Relaxed structures: amorphous Sb22Ge21Te29Se28

A learned potential made each cell by melting and quenching, and DFT then relaxed it at 0 K.

A cell of the glass, with its volume free (21 Ge, 22 Sb, 28 Se and 29 Te atoms), relaxed in r2SCAN+rVV10:
100
Lattice="14.6904 0 0 0 14.6904 0 0 0 14.6904" pbc="T T T"
Sb 10.825 3.253 0.067
Ge 7.248 0.933 0.539
Ge 2.515 10.947 0.608
Ge 0.33 5.667 0.939
Sb 8.7 7.572 0.891
Sb 4.519 13.078 0.887
Se 6.497 6.168 0.999
Te 14.343 2.848 1.118
Se 2.817 5.238 1.262
Te 0.359 9.381 1.3
Sb 2.63 2.345 1.362
Se 8.294 3.001 1.464
Te 8.839 13.597 1.547
Se 10.503 10.201 1.743
Te 1.815 14.135 1.91
Te 5.305 0.834 2.362
Se 10.269 6.105 2.379
Te 12.647 13.28 2.474
Ge 10.868 0.562 2.64
Se 7.124 8.777 2.698
Sb 11.713 8.207 3.049
Se 5.176 11.722 3.038
Ge 8.842 10.265 3.492
Ge 14.453 3.398 3.692
Te 14.372 5.98 3.667
Ge 14.379 0.196 3.771
Ge 2.818 5.523 3.855
Te 2.894 8.393 3.94
Sb 7.54 12.688 3.961
Te 2.24 2.561 4.177
Te 5.446 4.521 4.206
Sb 1.042 11.143 4.53
Sb 7.542 6.43 4.72
Se 12.84 2.195 4.897
Se 10.096 8.903 5.056
Sb 7.833 1.562 5.2
Ge 4.885 9.757 5.15
Te 10.102 14.578 5.171
Se 13.931 9.527 5.45
Se 0.079 13.336 5.768
Te 8.537 4.025 6.551
Ge 11.403 4.082 6.625
Sb 1.121 7.996 6.602
Ge 2.571 13.701 6.583
Te 2.185 5.074 6.73
Te 6.123 7.805 6.752
Te 2.82 10.904 6.791
Te 4.34 1.787 7.002
Se 13.621 6.435 7.106
Sb 4.956 4.611 7.193
Te 8.987 11.266 7.361
Te 5.735 12.82 7.515
Sb 7.184 0.612 7.876
Se 11.395 1.921 7.954
Sb 11.544 10.126 7.959
Sb 9.688 13.8 8.346
Ge 13.795 0.979 8.366
Se 12.611 12.274 8.829
Se 1.886 13.819 8.968
Te 10.95 5.371 9.144
Se 0.236 3.134 9.406
Ge 2.138 5.9 9.449
Se 3.63 7.89 9.531
Sb 3.15 1.286 9.588
Sb 13.808 5.899 9.631
Te 14.501 8.971 9.712
Se 3.969 4.358 10.03
Te 7.397 6.077 10.018
Sb 7.617 8.902 10.047
Ge 5.885 12.875 10.095
Se 8.245 2.477 10.186
Sb 10.863 2.826 10.442
Te 10.503 8.747 10.411
Ge 14.358 11.629 10.403
Se 13.087 0.316 10.735
Se 4.66 10.958 10.771
Te 8.487 12.91 10.861
Ge 4.974 6.388 11.049
Se 5.091 0.184 11.106
Ge 14.276 2.211 11.544
Sb 1.753 8.845 11.837
Sb 7.881 0.842 12.203
Te 1.64 6.147 12.522
Se 7.104 8.667 12.591
Te 1.759 1.384 12.739
Te 12.976 4.14 12.702
Te 12.866 11.534 12.848
Te 9.374 5.021 13.023
Ge 5.556 10.458 12.958
Sb 10.589 9.831 13.077
Se 1.744 12.075 13.184
Se 5.315 3.593 13.299
Te 10.513 0.752 13.454
Ge 14.221 9.294 13.54
Ge 4.277 6.097 13.605
Se 12.183 7.913 13.812
Se 6.736 12.143 14.061
Se 3.979 9.192 14.225
Sb 0.309 14.006 14.222
Ge 7.242 4.341 14.399

A cell of the glass, with its volume free (21 Ge, 22 Sb, 28 Se and 29 Te atoms), relaxed in r2SCAN+rVV10:
100
Lattice="14.6826 0 0 0 14.6826 0 0 0 14.6826" pbc="T T T"
Te 4.016 4.341 0.198
Te 10.841 1.776 0.278
Sb 1.767 6.103 0.548
Se 10.173 8.692 0.721
Se 0.248 14.485 0.652
Se 13.861 8.13 1.078
Ge 0.901 12.092 1.193
Sb 6.69 8.961 1.453
Te 11.487 4.875 1.573
Te 6.959 5.908 1.759
Se 2.489 9.742 1.791
Ge 11.743 7.421 2.039
Te 4.251 7.741 2.118
Se 5.849 11.58 2.24
Sb 11.222 0.207 2.617
Te 8.782 13.449 2.594
Te 13.33 11.613 2.848
Sb 4.707 0.577 2.872
Se 2.521 2.024 2.903
Sb 9.29 3.656 2.904
Se 2.603 13.227 3.082
Ge 3.757 11.159 3.228
Ge 14.364 9.046 3.485
Te 1.396 5.882 3.554
Sb 3.978 4.467 3.948
Se 6.314 2.567 3.966
Te 8.257 8.934 3.992
Ge 7.296 6.437 4.269
Se 12.059 8.153 4.251
Se 10.657 1.998 4.405
Sb 0.025 13.704 4.442
Ge 13.694 5.098 4.581
Se 9.123 5.154 5.07
Ge 1.859 1.458 5.315
Se 14.333 2.741 5.272
Se 4.232 10.132 5.334
Sb 6.729 10.85 5.499
Te 5.246 6.334 5.805
Te 4.711 14.281 5.922
Se 1.317 12.335 6.227
Se 3.225 3.388 6.272
Sb 5.715 2.171 6.488
Te 12.551 14.003 6.477
Ge 14.615 6.436 6.639
Se 1.726 8.038 6.803
Sb 12.991 10.6 7.004
Sb 9.673 8.16 7.213
Te 10.226 10.873 7.548
Te 8.671 0.936 7.563
Te 6.89 9.096 7.738
Se 10.997 4.208 7.801
Te 12.769 7.887 7.943
Ge 0.005 13.482 7.881
Sb 13.659 2.419 7.957
Se 1.095 0.765 8.611
Te 0.579 4.707 8.591
Sb 4.189 13.416 8.611
Te 7.128 4.443 8.979
Se 6.6 12.472 8.984
Ge 9.413 2.944 9.239
Ge 1.716 7.834 9.281
Se 3.892 6.462 9.439
Te 14.024 11.567 9.503
Ge 7.342 14.659 9.609
Se 9.827 7.379 9.832
Ge 11.377 5.378 9.877
Te 2.992 10.149 10.027
Te 5.001 1.064 10.115
Ge 5.329 8.409 10.22
Ge 7.488 6.695 10.441
Sb 13.663 6.444 10.956
Te 12.975 2.125 11.176
Te 9.214 0.032 11.439
Se 2.146 3.314 11.37
Sb 6.133 3.689 11.547
Sb 10.628 11.84 11.498
Te 8.339 10.205 11.726
Sb 10.497 3.78 11.894
Ge 14.579 4.047 11.945
Ge 3.831 5.564 11.862
Se 2.142 14.044 12
Te 12.245 9.338 12.051
Se 5.178 12.109 12.426
Se 1.504 7.218 12.577
Te 8.099 5.469 12.763
Sb 2.892 9.412 12.808
Sb 14.369 13.699 12.935
Ge 10.244 7.733 13.013
Te 5.298 7.868 12.97
Se 12.043 5.852 13.118
Se 0.094 11.192 13.526
Ge 8.376 1.176 13.828
Sb 2.361 2.305 13.865
Sb 7.124 11.323 13.97
Se 10.917 12.594 13.98
Sb 3.437 13.128 14.077
Te 5.127 0.72 14.585
Te 14.647 3.865 14.65
Ge 8.682 13.49 14.646
Ge 12.474 10.265 14.666

A cell of the glass, with its volume free (21 Ge, 22 Sb, 28 Se and 29 Te atoms), relaxed in r2SCAN+rVV10:
100
Lattice="14.6566 0 0 0 14.6566 0 0 0 14.6566" pbc="T T T"
Ge 2.811 6.079 0.369
Ge 5.531 9.049 0.604
Se 4.843 11.485 0.619
Te 12.25 12.912 0.589
Te 14.007 7.321 1.383
Se 9.67 9.963 1.431
Se 0.378 1.071 1.455
Se 3.3 8.34 1.645
Te 10.34 5.594 1.834
Ge 1.087 9.54 1.764
Se 11.219 1.916 2.037
Se 8.285 13.424 2.115
Ge 12.94 0.247 2.155
Te 7.081 3.034 2.24
Te 4.254 0.184 2.426
Ge 10.229 8.038 2.705
Ge 3.282 5.233 2.844
Sb 10.947 11.838 2.933
Sb 14.357 4.163 3.12
Sb 4.337 12.121 3.066
Te 1.505 12.132 3.339
Ge 12.536 8.303 3.376
Sb 8.594 0.966 3.587
Sb 1.695 0.295 3.679
Se 5.298 6.235 3.77
Sb 7.016 9.614 3.842
Ge 11.913 5.04 3.885
Se 13.075 10.499 3.92
Se 3.463 3.163 4.173
Te 1.25 6.344 4.305
Se 8.678 7.72 4.46
Te 13.053 14.06 4.599
Sb 5.978 3.704 4.731
Te 8.496 11.598 5.229
Te 10.328 3.417 5.282
Se 12.42 6.908 5.337
Ge 3.871 7.855 5.269
Te 6.272 0.534 5.355
Te 14.528 2.91 5.637
Se 5.879 9.03 6.072
Se 10.078 14.279 6.116
Te 1.399 9.776 6.195
Ge 11.929 1.357 6.362
Sb 1.792 4.809 6.788
Sb 4.319 11.482 7.063
Te 2.999 14.045 7.121
Sb 0.561 12.534 7.18
Sb 9.725 9.572 7.27
Se 7.639 6.17 7.361
Ge 6.978 12.341 7.369
Sb 8.049 0.246 7.583
Sb 10.23 5.212 7.636
Se 3.849 6.903 7.605
Te 11.761 11.465 7.714
Se 14.643 0.531 8.033
Ge 1.867 8.147 8.166
Se 0.279 6.365 8.329
Se 5.356 3.387 8.991
Te 12.733 3.806 9.142
Te 7.705 10.416 9.095
Sb 12.436 1.027 9.331
Se 9.164 3.559 9.325
Ge 7.158 4.872 9.254
Te 10.714 7.682 9.527
Sb 13.026 9.615 9.524
Se 2.087 2.797 9.703
Se 4.291 10.847 9.662
Te 0.528 11.734 9.989
Ge 1.718 0.303 10.118
Ge 2.246 9.688 10.12
Te 6.255 14.124 10.227
Ge 8.812 12.874 10.621
Ge 3.961 3.564 11.007
Se 3.465 5.986 11.029
Se 9.913 0.56 11.409
Se 7.386 6.012 11.379
Sb 7.663 1.76 11.61
Sb 0.106 3.588 11.734
Sb 9.473 9.18 11.673
Te 11.722 10.928 11.715
Te 14.083 0.778 11.809
Te 14.058 7.409 11.963
Sb 10.735 4.982 12.129
Ge 5.287 6.618 12.404
Sb 1.999 8.503 12.614
Se 5.24 8.98 12.717
Sb 5.198 13.119 12.702
Te 2.866 0.088 12.899
Te 8.394 11.861 13.157
Ge 3.965 2.544 13.46
Se 9.141 3.414 13.678
Te 10.39 7.382 13.688
Se 1.76 3.522 13.837
Ge 12.987 9.058 13.842
Te 12.799 4.097 13.867
Te 0.813 10.714 13.923
Te 6.645 0.59 14.042
Sb 11.042 1.57 13.976
Se 5.225 5.523 14.495
Ge 9.105 14.088 14.549

A cell of the glass, with its volume free (21 Ge, 22 Sb, 28 Se and 29 Te atoms), relaxed in r2SCAN+rVV10:
100
Lattice="14.673 0 0 0 14.673 0 0 0 14.673" pbc="T T T"
Ge 9.923 5.872 0.057
Sb 1.32 13.834 0.115
Sb 7.501 8.692 0.158
Te 3.48 0.915 0.58
Sb 11.571 2.686 0.746
Ge 7.494 4.263 0.679
Te 4.846 8.119 0.968
Sb 2.179 4.687 1.123
Ge 1.563 8.641 1.34
Se 5.996 12.065 1.706
Te 12.111 5.464 1.847
Sb 6.22 14.667 1.824
Te 13.611 9.117 1.876
Ge 10.52 12.79 2.226
Te 9.097 2.681 2.273
Se 0.332 3.189 2.372
Te 5.274 3.974 2.484
Te 8.4 7.224 2.543
Ge 14.478 13.569 2.504
Se 12.214 14.374 2.952
Te 10.546 10.414 3.148
Te 2.289 6.638 3.217
Ge 14.444 11.167 3.226
Sb 5.596 6.775 3.306
Se 2.093 10.521 3.533
Te 8.623 14.071 3.719
Sb 10.217 4.96 3.885
Ge 6.902 12.075 3.944
Sb 2.495 1.877 4.004
Ge 14.397 4.497 4.408
Ge 14.075 7.115 4.381
Te 1.058 14.251 4.797
Ge 6.313 3.172 4.96
Se 7.739 10.113 5.022
Te 12.236 2.951 5.073
Ge 11.336 11.89 5.441
Se 4.83 1.289 5.543
Se 13.764 11.187 5.505
Se 5.165 12.622 5.494
Te 11.588 7.048 5.741
Se 4.244 8.808 5.856
Te 1.588 3.625 6.063
Sb 2.014 10.152 6.128
Ge 5.797 10.515 6.38
Te 5.236 5.234 6.58
Te 0.964 7.507 6.717
Se 8.994 3.866 6.785
Te 11.498 14.601 7.228
Sb 11.488 4.619 7.338
Se 10.611 10.469 7.379
Sb 14.149 0.881 7.589
Te 8.434 7.813 7.601
Ge 7.502 5.406 7.937
Ge 5.18 2.053 8.014
Sb 12.909 10.287 8.467
Sb 13.303 7.337 8.59
Se 5.998 10.969 8.685
Sb 3.285 5.255 8.78
Se 14.59 13.257 8.816
Te 2.633 1.469 8.941
Se 8.869 12.745 9.204
Sb 2.491 12.972 9.171
Se 3.626 7.746 9.337
Se 5.591 0.04 9.539
Ge 7.025 8.946 9.552
Te 12.858 2.337 9.725
Se 1.467 10.399 10
Sb 10.991 14.101 9.966
Te 10.776 6.164 10.176
Te 7.277 4.308 10.286
Se 9.324 1.447 10.425
Ge 7.75 14.387 10.475
Sb 0.133 4.164 10.564
Ge 4.674 4.077 10.844
Se 8.842 9.893 10.894
Se 12.128 10.741 10.907
Ge 5.525 7.563 11.062
Se 14.152 7.855 11.054
Sb 3.92 1.337 11.528
Sb 2.037 6.716 11.764
Ge 9.564 7.857 11.818
Sb 14.364 11.85 11.76
Te 2.804 13.298 11.927
Ge 2.45 9.411 12.037
Sb 12.885 5.78 12.194
Te 4.979 9.923 12.376
Se 6.973 13.485 12.595
Te 1.432 2.829 12.808
Se 4.186 5.381 12.863
Te 7.569 6.539 13.004
Se 10.738 3.85 13.271
Te 14.161 0.853 13.417
Se 6.809 2.623 13.562
Se 0.891 10.283 13.605
Te 11.141 8.208 13.829
Se 10.017 0.457 13.955
Ge 7.591 0.48 14.171
Sb 10.347 12.55 14.229
Se 12.897 12.65 14.177
Te 0.527 6.514 14.348

A cell of the glass, with its volume free (21 Ge, 22 Sb, 28 Se and 29 Te atoms), relaxed in r2SCAN+rVV10:
100
Lattice="14.6965 0 0 0 14.6965 0 0 0 14.6965" pbc="T T T"
Sb 9.797 2.324 0.035
Te 10.487 8.212 0.327
Sb 10.818 13.178 0.446
Te 6.841 3.477 0.57
Te 7.564 11.247 0.6
Se 0.157 8.385 0.786
Sb 14.205 0.223 1.19
Te 3.135 10.694 1.358
Se 0.503 2.666 1.49
Te 3.088 5.398 1.552
Te 13.055 11.684 1.636
Sb 6.207 5.969 1.651
Ge 8.785 6.874 1.89
Ge 12.886 3.514 2.065
Sb 6.126 9.546 2.449
Ge 10.259 9.97 2.639
Ge 6.594 13.082 2.73
Se 4.5 14.525 2.703
Se 10.039 4.998 2.814
Te 12.002 0.694 3.103
Sb 4.226 2.287 3.441
Te 1.213 13.874 3.363
Se 12.149 8.325 3.609
Se 8.418 8.52 3.696
Ge 3.015 6.508 3.845
Se 13.655 4.95 3.882
Te 1.57 8.664 4.214
Sb 13.035 12.96 4.198
Sb 1.373 1.808 4.35
Ge 11.592 6.02 4.324
Se 5.965 11.3 4.353
Te 8.196 14.414 4.463
Se 5.165 7.124 4.694
Sb 8.084 3.03 4.998
Se 10.78 11.487 4.994
Se 2.183 5.131 5.636
Sb 3.35 12.85 5.872
Te 5.424 2.436 6.13
Sb 12.658 9.285 6.098
Te 8.014 5.592 6.152
Ge 6.02 14.417 6.158
Ge 8.979 12.423 6.257
Ge 1.266 7.241 6.353
Te 0.851 11.467 6.439
Se 9.647 2.295 6.916
Sb 10.711 5.727 6.908
Te 2.181 0.621 7.022
Te 13.478 2.486 7.128
Se 13.779 7.069 7.185
Sb 4.775 6.524 7.271
Sb 14.182 14.427 7.255
Te 10.346 8.471 7.398
Ge 9.611 14.608 7.495
Se 6.526 8.462 7.645
Se 4.385 11.94 8.012
Se 2.688 7.955 8.118
Ge 7.357 11.52 8.357
Se 7.266 14.238 8.383
Sb 2.032 10.864 8.953
Se 1.758 4.676 9.104
Se 9.713 11.409 9.249
Ge 14.581 3.267 9.3
Te 6.633 3.038 9.501
Se 13.918 10.758 9.593
Te 11.051 0.33 9.703
Ge 6.712 8.072 9.994
Sb 14.104 13.917 10.168
Ge 4.082 2.113 10.296
Ge 0.467 6.483 10.336
Se 2.019 13.256 10.315
Te 12.867 4.834 10.532
Se 4.86 6.625 10.506
Te 8.95 6.946 10.688
Se 0.557 1.575 10.799
Ge 9.532 13.14 10.909
Te 6.295 10.417 11.013
Ge 5.928 4.645 11.416
Sb 7.79 0.652 11.521
Te 5.113 14.331 11.456
Ge 14.578 10.02 11.729
Te 2.352 9.197 11.767
Te 9.685 3.208 12.08
Se 12.947 8.32 12.132
Se 4.127 3.464 12.393
Te 10.732 11.594 12.747
Ge 14.035 3.703 12.812
Se 1.121 5.653 12.82
Ge 1.999 12.708 12.758
Sb 8 5.386 12.992
Sb 8.392 9.39 13.237
Se 14.54 11.825 13.292
Te 12.053 0.572 13.606
Se 1.866 0.218 13.752
Ge 14.056 6.977 13.781
Sb 4.396 11.836 13.762
Te 5.998 7.627 14.022
Sb 4.49 0.068 14.304
Te 8.02 0.1 14.348
Te 12.344 5.166 14.517
Sb 2.612 8.24 14.591

A cell of the glass, with its volume free (21 Ge, 22 Sb, 28 Se and 29 Te atoms), relaxed in r2SCAN+rVV10:
100
Lattice="14.705 0 0 0 14.705 0 0 0 14.705" pbc="T T T"
Se 2.964 9.111 0.561
Sb 13.658 9.253 0.734
Ge 7.069 14.433 0.924
Sb 11.064 1.403 1.009
Sb 0.58 3.478 0.984
Sb 14.589 11.972 1.046
Ge 9.15 7.964 1.107
Sb 5.405 9.304 1.422
Ge 10.14 11.942 1.416
Ge 5.427 6.656 1.838
Te 5.888 2.339 1.936
Ge 3.867 12.78 1.855
Ge 2.184 10.877 1.964
Te 2.214 0.015 2.546
Se 9.116 14.667 2.509
Te 13.355 0.704 2.79
Se 6.049 13.047 2.839
Se 11.633 4.154 2.983
Se 3.622 5.685 3.026
Te 7.675 6.266 3.137
Te 11.31 7.938 3.128
Sb 8.158 2.223 3.565
Se 1.371 9.722 3.922
Se 8.422 10.54 3.877
Te 12.238 11.952 3.881
Ge 4.942 0.544 4.017
Ge 12.506 2.478 4.469
Te 4.788 9.453 4.543
Ge 11.563 5.848 4.648
Ge 1.792 13.46 4.873
Te 3.463 2.955 5.131
Sb 7.362 8.396 5.097
Sb 10.649 9.977 5.136
Sb 3.371 7.083 5.215
Se 6.985 0.941 5.52
Sb 14.683 11.388 5.523
Te 13.965 6.256 5.553
Te 10.632 1.192 5.77
Sb 6.093 3.865 5.76
Te 4.176 13.196 5.869
Sb 14.386 3.563 6.156
Se 0.992 0.611 6.337
Te 9.816 5.377 6.552
Se 5.434 6.357 6.662
Ge 10.7 3.086 7.538
Sb 3.509 1.517 7.572
Se 13.157 13.346 7.641
Te 13.036 9.201 7.719
Se 6.12 10.938 7.757
Se 2.001 11.577 7.819
Te 9.819 12.218 7.805
Se 5.908 2.93 8.23
Se 12.97 3.124 8.287
Te 2.156 7.852 8.33
Se 9.1 8.345 8.568
Sb 0.848 13.839 8.555
Ge 12.156 11.441 8.732
Te 2.001 3.627 8.833
Ge 8.158 10.505 8.901
Ge 4.723 12.553 9.099
Se 9.167 2.632 9.308
Sb 4.589 4.877 9.515
Sb 4.463 8.491 9.812
Ge 14.676 8.478 9.877
Ge 1.121 10.791 10.005
Te 11.512 5.873 10.242
Te 6.698 13.778 10.727
Se 11.662 0.452 10.793
Te 14.114 5.163 10.95
Ge 8.915 8.025 10.977
Se 2.856 0.276 11.124
Sb 14.223 0.694 11.12
Te 7.38 5.807 11.118
Te 3.551 10.818 11.137
Se 12.301 11.486 11.136
Ge 14.459 12.604 11.251
Sb 10.688 2.798 11.442
Te 7.69 10.348 11.433
Ge 2.284 2.702 11.723
Te 4.982 3.308 11.841
Se 3.623 7.05 11.854
Ge 11.017 7.475 12.377
Sb 9.369 13.537 12.55
Sb 4.993 0.244 12.668
Ge 5.747 6.724 12.932
Te 0.248 8.881 12.955
Te 8.696 1.539 13.31
Se 1.032 12.497 13.381
Sb 13.836 6.355 13.481
Se 6.773 8.639 13.895
Sb 14.567 0.44 14.005
Te 4.438 12.468 14.061
Se 13.195 2.876 14.192
Se 1.451 5.469 14.304
Te 9.946 5.888 14.317
Se 2.153 1.775 14.365
Te 11.078 9.955 14.452
Se 8.152 12.247 14.533
Te 11.7 13.635 14.451
Se 5.342 5.168 14.669
